Relaxed surfaces of Bi2ZnO4Cl2Cd (Pm)

Miller indices refer to the conventional cell with roughly a = 6.0 Å, b = 4.1 Å, c = 7.4 Å, beta = 97.7°. A slab's termination, or an adsorbate's site, needn't be the most stable one. Unless it was free, the lattice is the bulk crystal's, which may come from another functional.

A (100) slab (6 Bi, 3 Cd, 6 Cl, 12 O and 3 Zn atoms), relaxed in r2SCAN+D4 with the first 12 atoms held:
30
Lattice="4.1094 0 0 0 7.3996 0 0 0 32.4196" pbc="T T F"
Cl 0 6.488 13.175
Cl 2.055 1.949 13.3
Bi 0 3.558 14.959
Zn 0 7.223 15.398
O 2.055 3.733 15.909
O 2.055 7.075 16.003
O 0 1.737 16.06
O 0 5.31 16.401
Cd 2.055 1.635 17.025
Bi 2.055 5.427 17.309
Cl 0 7.289 19.119
Cl 2.055 2.75 19.245
Cl 0 5.716 7.422
Bi 0 2.984 8.922
Zn 0 6.568 9.466
O 2.055 3.076 9.823
O 0 1.105 10.021
O 2.055 6.397 10.164
O 0 4.525 10.472
Cd 2.055 1.018 11.004
Bi 2.055 4.703 11.37
Bi 0 4.349 20.874
Zn 0 0.583 21.357
O 2.055 4.559 21.814
O 0 2.515 21.933
O 2.055 0.435 22.003
O 0 6.081 22.395
Cd 2.055 2.438 22.932
Bi 2.055 6.132 23.287
Cl 2.055 3.519 25.074

A (110) slab (8 Bi, 4 Cd, 8 Cl, 16 O and 4 Zn atoms), relaxed in r2SCAN+D4 with the first 18 atoms held:
40
Lattice="7.3996 0 0 0.8009 7.2268 0 0 0 26.5709" pbc="T T F"
O 1.126 1.278 10.664
Cl 1.712 4.773 10.746
Cd 6.565 0.437 11.245
Bi 2.773 0.204 11.406
Bi 4.643 3.305 11.76
Zn 0.977 2.944 12.01
O 6.464 2.399 12.387
Cl 6.252 5.838 12.507
O 2.89 2.119 12.58
O 1.126 3.615 14.044
O 4.468 3.692 13.991
Cl 1.712 7.11 14.126
Cd 6.565 2.774 14.625
Bi 2.773 2.54 14.787
Bi 4.643 5.642 15.141
Zn 0.977 5.28 15.391
O 6.464 4.736 15.767
Cl 5.451 0.948 15.888
O 5.316 6.25 7.194
Cl 1.674 2.475 7.43
O 1.874 6.281 7.427
Cd 7.353 5.424 7.866
Bi 3.589 5.227 7.952
Bi 4.594 0.939 8.321
Zn 0.925 0.703 8.641
O 6.427 0.15 9.006
Cl 6.176 3.596 9.078
O 3.78 6.914 9.244
O 4.431 1.372 10.577
O 2.973 4.444 16.018
O 1.112 5.879 17.354
O 4.516 6.106 17.36
Cl 0.836 2.326 17.525
Cd 6.562 5.028 18.019
Bi 2.827 5.006 18.249
Zn 0.183 0.322 18.51
Bi 3.946 0.712 18.496
O 6.559 7.08 19.069
O 2.835 6.984 19.199
Cl 5.388 3.452 19.492
